Relaxed structures from a DFT study of Ge on Si's site at the 30° Shockley partial in Si (Fd-3m)

They can include metastable forms and reference structures, such as a clean host or a free molecule. Learned potentials proposed many of the starting structures, and made any amorphous part.

The defect in the dipole's cell (GeSi575), relaxed in r2SCAN:
576
Lattice="20.5541 -18.8822 0.9265 19.5229 18.8822 -0.7957 0 0 15.3992" pbc="T T T"
Si 11.995 9.03 -0.319
Si 27.566 9.824 -0.265
Si 16.5 5.889 -0.151
Si 25.382 6.67 -0.176
Si 25.361 9.019 -0.185
Si 14.235 9.811 -0.203
Si 14.259 12.178 -0.181
Si 16.55 3.533 -0.085
Si 23.227 3.529 -0.072
Si 23.173 5.882 -0.125
Si 18.726 6.667 -0.123
Si 18.707 9.024 -0.138
Si 20.931 9.806 -0.134
Si 20.939 12.162 -0.105
Si 23.159 12.948 -0.131
Si 16.502 12.953 -0.115
Si 23.194 15.304 -0.065
Si 21.019 2.74 -0.047
Si 16.559 15.312 -0.042
Si 18.802 16.106 -0.016
Si 12.379 -0.411 0.14
Si 18.914 -0.398 0.081
Si 14.551 0.389 0.067
Si 21.119 0.386 0.061
Si 12.422 -2.779 0.266
Si 25.758 -2.746 0.252
Si 28.089 -6.659 0.402
Si 10.288 -6.035 0.435
Si 10.284 -3.727 0.436
Si 30.329 -3.443 0.444
Si 30.324 -5.834 0.503
Si 8.048 -6.727 0.555
Si 5.878 -2.775 0.671
Si 32.6 -2.716 0.829
Si 5.952 -0.394 0.849
Si 3.788 0.407 0.941
Si 39.552 -0.408 1.067
Si 37.361 0.397 1.12
Si 4.065 2.761 1.162
Si 6.333 3.529 1.243
Si 32.821 -0.375 1.282
Si 6.378 5.894 1.318
Si 33.115 3.608 1.433
Si 33.134 5.947 1.48
Si 8.627 6.648 1.517
Si 28.7 6.717 1.608
Si 28.687 9.055 1.631
Si 10.878 9.842 1.578
Si 9.186 -0.625 1.717
Si 10.95 2.694 1.68
Si 30.907 2.874 1.652
Si 13.136 5.88 1.68
Si 26.505 5.895 1.737
Si 15.358 9.031 1.737
Si 13.174 3.517 1.762
Si 26.549 3.542 1.788
Si 19.843 5.881 1.81
Si 15.367 6.669 1.758
Si 22.06 6.663 1.8
Si 22.038 9.016 1.788
Si 17.59 9.81 1.784
Si 24.254 9.798 1.75
Si 24.254 12.147 1.775
Si 17.607 12.169 1.813
Si 19.837 12.953 1.829
Si 28.83 -0.377 1.943
Si 24.479 0.39 1.938
Si 17.679 2.745 1.862
Si 24.35 2.744 1.852
Si 19.897 3.526 1.867
Si 19.887 15.31 1.901
Si 22.113 16.106 1.884
Si 15.596 -0.4 2.041
Si 22.273 -0.4 1.976
Si 11.246 0.367 2.037
Si 17.801 0.393 2.002
Si 17.964 -16.116 2.096
Si 20.19 -15.32 2.079
Si 20.178 -3.535 2.112
Si 15.725 -2.754 2.128
Si 22.396 -2.753 2.117
Si 20.24 -12.963 2.15
Si 15.822 -12.157 2.204
Si 22.47 -12.179 2.167
Si 15.821 -9.809 2.229
Si 22.487 -9.819 2.193
Si 18.038 -9.026 2.192
Si 24.72 -9.04 2.243
Si 18.016 -6.673 2.179
Si 24.709 -6.678 2.222
Si 13.57 -5.906 2.242
Si 20.233 -5.89 2.169
Si 13.527 -3.553 2.192
Si 26.903 -3.526 2.218
Si 11.386 -9.065 2.347
Si 26.941 -5.889 2.3
Si 9.17 -2.885 2.328
Si 29.127 -2.704 2.3
Si 30.891 0.615 2.263
Si 29.205 -9.851 2.4
Si 11.375 -6.728 2.371
Si 31.451 -6.657 2.462
Si 6.942 -5.957 2.5
Si 6.961 -3.619 2.546
Si 33.7 -5.904 2.661
Si 33.745 -3.539 2.737
Si 7.256 0.365 2.697
Si 36.013 -2.773 2.817
Si 2.717 -0.407 2.86
Si 0.526 0.398 2.912
Si 36.29 -0.419 3.038
Si 34.125 0.383 3.131
Si 7.478 2.706 3.151
Si 34.199 2.764 3.309
Si 32.027 6.716 3.424
Si 9.748 3.433 3.536
Si 29.792 3.717 3.543
Si 9.753 5.825 3.477
Si 29.787 6.025 3.544
Si 11.993 9.031 3.532
Si 11.988 6.65 3.578
Si 14.232 9.815 3.65
Si 27.582 9.809 3.585
Si 14.317 2.737 3.728
Si 27.654 2.769 3.714
Si 16.495 5.884 3.7
Si 23.183 5.882 3.722
Si 18.721 6.665 3.727
Si 25.393 6.673 3.671
Si 18.707 9.023 3.711
Si 25.368 9.023 3.664
Si 20.931 9.807 3.715
Si 14.253 12.184 3.675
Si 20.945 12.164 3.743
Si 23.168 12.95 3.716
Si 16.496 12.955 3.741
Si 27.697 0.401 3.84
Si 21.027 2.742 3.801
Si 16.543 3.526 3.767
Si 23.235 3.528 3.775
Si 16.547 15.314 3.818
Si 23.215 15.308 3.78
Si 18.788 16.106 3.84
Si 18.956 -0.393 3.918
Si 25.525 -0.398 3.912
Si 14.438 0.386 3.949
Si 21.161 0.389 3.898
Si 21.276 -16.116 3.996
Si 16.883 -15.315 4.045
Si 23.519 -15.325 4.02
Si 19.055 -2.746 4.025
Si 12.226 -0.429 4.047
Si 16.917 -12.958 4.111
Si 23.578 -12.968 4.092
Si 19.137 -12.173 4.084
Si 19.145 -9.816 4.114
Si 21.37 -9.033 4.111
Si 21.351 -6.676 4.104
Si 16.903 -5.892 4.105
Si 23.576 -5.897 4.131
Si 16.848 -3.539 4.052
Si 23.525 -3.541 4.065
Si 12.415 -2.775 4.123
Si 25.745 -2.746 4.105
Si 25.819 -12.188 4.16
Si 12.506 -9.835 4.243
Si 25.85 -9.82 4.179
Si 14.709 -9.029 4.162
Si 14.692 -6.68 4.155
Si 28.089 -9.039 4.297
Si 28.093 -6.659 4.251
Si 10.245 -5.915 4.292
Si 30.331 -5.84 4.349
Si 10.225 -3.555 4.3
Si 30.345 -3.451 4.287
Si 8.046 -6.727 4.407
Si 5.918 -2.793 4.513
Si 6.132 -0.43 4.636
Si 32.629 -2.734 4.658
Si 3.924 0.391 4.745
Si 30.935 0.611 4.718
Si 32.986 -0.404 5.028
Si 39.492 -0.408 4.958
Si 37.299 0.396 5.023
Si 4.084 2.755 5.003
Si 6.346 3.519 5.077
Si 6.386 5.888 5.159
Si 33.133 3.612 5.254
Si 33.139 5.949 5.324
Si 30.933 2.864 5.373
Si 8.632 6.646 5.363
Si 10.875 9.843 5.429
Si 10.922 2.681 5.545
Si 13.127 5.87 5.533
Si 28.697 6.721 5.507
Si 28.687 9.058 5.505
Si 13.158 3.502 5.616
Si 26.542 3.546 5.639
Si 26.5 5.899 5.594
Si 15.361 6.661 5.608
Si 22.062 6.663 5.646
Si 15.356 9.024 5.584
Si 22.038 9.015 5.636
Si 17.59 9.805 5.632
Si 24.253 9.796 5.6
Si 24.25 12.145 5.629
Si 28.987 -0.358 5.692
Si 17.684 2.746 5.708
Si 24.345 2.745 5.71
Si 19.9 3.527 5.714
Si 19.845 5.882 5.657
Si 17.611 12.164 5.659
Si 19.841 12.951 5.676
Si 19.895 15.309 5.744
Si 22.123 16.107 5.724
Si 15.632 -0.4 5.846
Si 17.828 0.394 5.824
Si 24.444 0.392 5.833
Si 20.182 -15.319 5.936
Si 22.248 -0.4 5.855
Si 17.954 -16.117 5.955
Si 20.235 -12.961 6.003
Si 15.825 -12.155 6.05
Si 22.468 -12.18 6.016
Si 22.504 -9.825 6.019
Si 18.03 -9.025 6.04
Si 18.013 -6.672 6.034
Si 20.228 -5.882 6.018
Si 13.534 -3.556 6.04
Si 20.173 -3.53 5.962
Si 15.73 -2.754 5.969
Si 22.391 -2.753 5.971
Si 11.089 0.348 5.987
Si 15.816 -9.806 6.077
Si 24.728 -9.034 6.09
Si 24.715 -6.67 6.07
Si 13.575 -5.909 6.085
Si 26.95 -5.879 6.146
Si 26.918 -3.51 6.064
Si 29.155 -2.69 6.134
Si 11.387 -9.068 6.174
Si 11.379 -6.732 6.172
Si 29.203 -9.852 6.251
Si 31.446 -6.656 6.317
Si 9.143 -2.874 6.306
Si 6.936 -5.96 6.354
Si 6.943 -3.623 6.425
Si 33.691 -5.897 6.52
Si 33.731 -3.529 6.603
Si 35.994 -2.765 6.677
Si 2.778 -0.406 6.657
Si 0.585 0.398 6.722
Si 7.091 0.394 6.651
Si 36.153 -0.401 6.935
Si 9.141 -0.622 6.961
Si 33.944 0.419 7.043
Si 7.448 2.724 7.021
Si 34.157 2.78 7.166
Si 9.746 5.83 7.331
Si 32.03 6.716 7.272
Si 9.732 3.442 7.392
Si 29.852 3.545 7.379
Si 29.831 5.905 7.387
Si 11.984 6.65 7.428
Si 11.993 9.03 7.381
Si 27.567 9.824 7.435
Si 16.5 5.889 7.548
Si 25.383 6.67 7.524
Si 25.362 9.019 7.515
Si 14.233 9.811 7.497
Si 14.259 12.178 7.519
Si 27.852 0.42 7.633
Si 14.331 2.737 7.574
Si 27.661 2.766 7.557
Si 16.55 3.533 7.614
Si 23.227 3.53 7.627
Si 23.173 5.882 7.574
Si 18.726 6.667 7.576
Si 18.707 9.024 7.561
Si 20.931 9.806 7.565
Si 20.94 12.162 7.595
Si 23.159 12.948 7.568
Si 16.501 12.953 7.584
Si 23.194 15.304 7.634
Si 25.639 -0.393 7.731
Si 21.019 2.741 7.653
Si 16.559 15.312 7.658
Si 18.802 16.106 7.683
Si 21.289 -16.116 7.839
Si 12.379 -0.411 7.84
Si 18.914 -0.396 7.781
Si 14.551 0.389 7.767
Si 21.119 0.387 7.76
Si 16.859 -15.322 7.9
Si 23.53 -15.324 7.862
Si 23.583 -12.964 7.939
Si 19.126 -12.181 7.937
Si 16.84 -3.536 7.904
Si 23.536 -3.529 7.913
Si 19.048 -2.749 7.879
Si 16.904 -12.965 7.963
Si 25.825 -12.194 8.005
Si 19.112 -9.828 7.964
Si 25.845 -9.825 8.03
Si 14.706 -9.033 8.015
Ge 21.37 -9.031 7.969
Si 14.682 -6.683 8.008
Si 21.355 -6.639 7.952
Si 16.892 -5.89 7.957
Si 23.586 -5.885 7.98
Si 12.422 -2.779 7.965
Si 25.761 -2.742 7.952
Si 12.493 -9.82 8.095
Si 28.084 -9.04 8.147
Si 28.088 -6.659 8.102
Si 10.288 -6.036 8.135
Si 10.284 -3.727 8.136
Si 30.329 -3.443 8.143
Si 30.324 -5.835 8.203
Si 8.048 -6.727 8.255
Si 5.878 -2.774 8.371
Si 32.599 -2.716 8.529
Si 5.952 -0.393 8.549
Si 3.788 0.409 8.641
Si 39.552 -0.408 8.767
Si 37.361 0.397 8.82
Si 4.064 2.763 8.863
Si 6.333 3.53 8.943
Si 32.82 -0.376 8.982
Si 6.378 5.894 9.019
Si 33.115 3.608 9.133
Si 33.133 5.946 9.18
Si 8.627 6.649 9.218
Si 28.701 6.717 9.308
Si 28.688 9.055 9.331
Si 10.876 9.842 9.278
Si 9.186 -0.625 9.416
Si 10.95 2.694 9.38
Si 30.906 2.874 9.352
Si 13.136 5.88 9.379
Si 26.505 5.896 9.437
Si 15.358 9.031 9.436
Si 24.254 9.798 9.45
Si 13.173 3.517 9.461
Si 26.549 3.543 9.487
Si 19.843 5.881 9.51
Si 15.367 6.669 9.458
Si 22.06 6.663 9.5
Si 22.038 9.016 9.487
Si 17.59 9.809 9.483
Si 24.254 12.147 9.475
Si 17.607 12.169 9.512
Si 19.837 12.953 9.529
Si 28.83 -0.377 9.643
Si 24.479 0.391 9.638
Si 17.679 2.745 9.562
Si 24.351 2.745 9.552
Si 19.897 3.526 9.567
Si 19.887 15.31 9.601
Si 22.113 16.106 9.583
Si 15.596 -0.399 9.741
Si 22.274 -0.399 9.676
Si 11.246 0.367 9.736
Si 17.801 0.392 9.703
Si 17.964 -16.116 9.796
Si 20.19 -15.319 9.778
Si 20.176 -3.529 9.815
Si 15.725 -2.753 9.828
Si 22.396 -2.751 9.817
Si 20.24 -12.962 9.851
Si 15.821 -12.158 9.904
Si 22.473 -12.185 9.872
Si 15.815 -9.809 9.932
Si 22.504 -9.831 9.925
Si 18.029 -9.026 9.896
Si 24.728 -9.04 9.948
Si 18.015 -6.673 9.878
Si 24.709 -6.677 9.922
Si 13.57 -5.906 9.942
Si 20.23 -5.882 9.872
Si 13.527 -3.553 9.892
Si 26.903 -3.526 9.918
Si 11.387 -9.065 10.048
Si 26.94 -5.889 10
Si 9.17 -2.885 10.027
Si 29.127 -2.704 10
Si 30.891 0.614 9.963
Si 29.201 -9.851 10.101
Si 11.375 -6.727 10.071
Si 31.451 -6.658 10.162
Si 6.943 -5.957 10.199
Si 6.961 -3.619 10.245
Si 33.7 -5.904 10.361
Si 33.745 -3.54 10.437
Si 7.256 0.365 10.397
Si 36.013 -2.774 10.517
Si 2.717 -0.407 10.559
Si 0.526 0.398 10.612
Si 36.29 -0.419 10.738
Si 34.125 0.382 10.83
Si 7.478 2.706 10.851
Si 34.199 2.763 11.008
Si 32.027 6.716 11.124
Si 9.748 3.433 11.236
Si 29.792 3.716 11.243
Si 9.753 5.825 11.177
Si 29.787 6.025 11.244
Si 11.993 9.031 11.232
Si 11.988 6.65 11.277
Si 14.232 9.815 11.349
Si 27.582 9.809 11.284
Si 14.317 2.737 11.428
Si 27.654 2.769 11.414
Si 16.495 5.884 11.399
Si 23.183 5.882 11.422
Si 18.721 6.665 11.427
Si 25.393 6.673 11.371
Si 18.707 9.023 11.41
Si 25.368 9.023 11.364
Si 20.931 9.807 11.415
Si 14.253 12.184 11.374
Si 20.945 12.164 11.442
Si 23.168 12.95 11.416
Si 16.496 12.955 11.44
Si 27.697 0.401 11.539
Si 21.027 2.742 11.501
Si 16.543 3.526 11.466
Si 23.235 3.528 11.475
Si 16.547 15.314 11.517
Si 23.215 15.308 11.479
Si 18.788 16.106 11.54
Si 18.956 -0.393 11.62
Si 25.525 -0.398 11.612
Si 14.438 0.386 11.648
Si 21.161 0.389 11.599
Si 21.276 -16.116 11.696
Si 16.883 -15.315 11.745
Si 23.52 -15.326 11.724
Si 19.055 -2.746 11.729
Si 12.226 -0.429 11.746
Si 16.917 -12.958 11.811
Si 23.578 -12.968 11.798
Si 19.137 -12.173 11.785
Si 19.145 -9.816 11.813
Si 21.369 -9.033 11.825
Si 21.351 -6.676 11.802
Si 16.903 -5.892 11.805
Si 23.576 -5.897 11.831
Si 16.848 -3.539 11.752
Si 23.525 -3.541 11.765
Si 12.415 -2.775 11.822
Si 25.745 -2.746 11.805
Si 25.819 -12.188 11.861
Si 12.505 -9.835 11.945
Si 25.851 -9.82 11.885
Si 14.709 -9.029 11.866
Si 14.692 -6.68 11.855
Si 28.089 -9.04 12.001
Si 28.093 -6.659 11.951
Si 10.245 -5.915 11.992
Si 30.331 -5.84 12.049
Si 10.225 -3.555 11.999
Si 30.345 -3.451 11.987
Si 8.046 -6.727 12.107
Si 5.919 -2.793 12.213
Si 6.133 -0.431 12.336
Si 32.629 -2.734 12.358
Si 3.925 0.389 12.445
Si 30.936 0.611 12.418
Si 32.986 -0.404 12.728
Si 39.492 -0.408 12.657
Si 37.299 0.396 12.723
Si 4.085 2.752 12.704
Si 6.347 3.519 12.777
Si 6.386 5.888 12.86
Si 33.133 3.612 12.954
Si 33.14 5.95 13.024
Si 30.933 2.864 13.073
Si 8.632 6.646 13.063
Si 10.877 9.843 13.13
Si 10.922 2.68 13.244
Si 13.127 5.869 13.233
Si 28.697 6.721 13.207
Si 28.686 9.058 13.205
Si 13.158 3.502 13.315
Si 26.542 3.546 13.339
Si 26.5 5.898 13.294
Si 15.361 6.661 13.308
Si 22.062 6.663 13.346
Si 15.356 9.024 13.284
Si 22.037 9.015 13.335
Si 17.59 9.805 13.332
Si 24.252 9.796 13.299
Si 24.25 12.144 13.329
Si 28.987 -0.358 13.392
Si 17.684 2.746 13.409
Si 24.345 2.745 13.41
Si 19.9 3.527 13.414
Si 19.845 5.882 13.357
Si 17.611 12.164 13.359
Si 19.841 12.951 13.375
Si 19.895 15.308 13.443
Si 22.123 16.105 13.423
Si 15.632 -0.4 13.546
Si 17.827 0.394 13.524
Si 24.444 0.391 13.533
Si 20.183 -15.319 13.636
Si 22.247 -0.402 13.555
Si 17.954 -16.117 13.655
Si 20.236 -12.961 13.704
Si 15.826 -12.155 13.75
Si 22.466 -12.174 13.72
Si 18.038 -9.025 13.743
Si 18.014 -6.673 13.733
Si 20.231 -5.891 13.721
Si 13.533 -3.556 13.74
Si 20.175 -3.536 13.665
Si 15.73 -2.754 13.669
Si 22.391 -2.754 13.671
Si 11.089 0.348 13.687
Si 15.823 -9.806 13.779
Si 22.488 -9.814 13.75
Si 24.722 -9.034 13.795
Si 24.716 -6.67 13.771
Si 13.575 -5.908 13.785
Si 26.95 -5.879 13.846
Si 26.918 -3.511 13.763
Si 29.154 -2.69 13.834
Si 11.386 -9.068 13.874
Si 11.379 -6.732 13.872
Si 29.206 -9.853 13.952
Si 31.446 -6.656 14.016
Si 9.143 -2.874 14.005
Si 6.936 -5.961 14.054
Si 6.943 -3.623 14.124
Si 33.692 -5.897 14.22
Si 33.731 -3.529 14.303
Si 35.994 -2.765 14.377
Si 2.778 -0.407 14.356
Si 0.586 0.397 14.422
Si 7.091 0.393 14.351
Si 36.153 -0.401 14.634
Si 9.141 -0.622 14.661
Si 33.945 0.42 14.743
Si 7.449 2.723 14.721
Si 34.159 2.782 14.866
Si 9.747 5.83 15.03
Si 32.03 6.716 14.972
Si 9.733 3.442 15.092
Si 29.851 3.544 15.079
Si 29.831 5.905 15.086
Si 11.985 6.65 15.128
Si 27.85 0.419 15.332
Si 14.331 2.737 15.274
Si 27.661 2.765 15.256
Si 25.637 -0.396 15.431
Si 21.29 -16.116 15.539
Si 16.862 -15.318 15.599
Si 23.53 -15.325 15.561
Si 23.582 -12.965 15.639
Si 19.132 -12.174 15.636
Si 16.84 -3.537 15.604
Si 23.532 -3.535 15.612
Si 19.048 -2.751 15.578
Si 16.909 -12.96 15.663
Si 25.824 -12.193 15.705
Si 19.146 -9.817 15.664
Si 25.847 -9.824 15.729
Si 14.707 -9.033 15.714
Si 21.37 -9.033 15.669
Si 14.682 -6.683 15.708
Si 21.355 -6.675 15.652
Si 16.893 -5.891 15.656
Si 23.582 -5.893 15.68
Si 12.493 -9.82 15.794
Si 28.085 -9.04 15.847
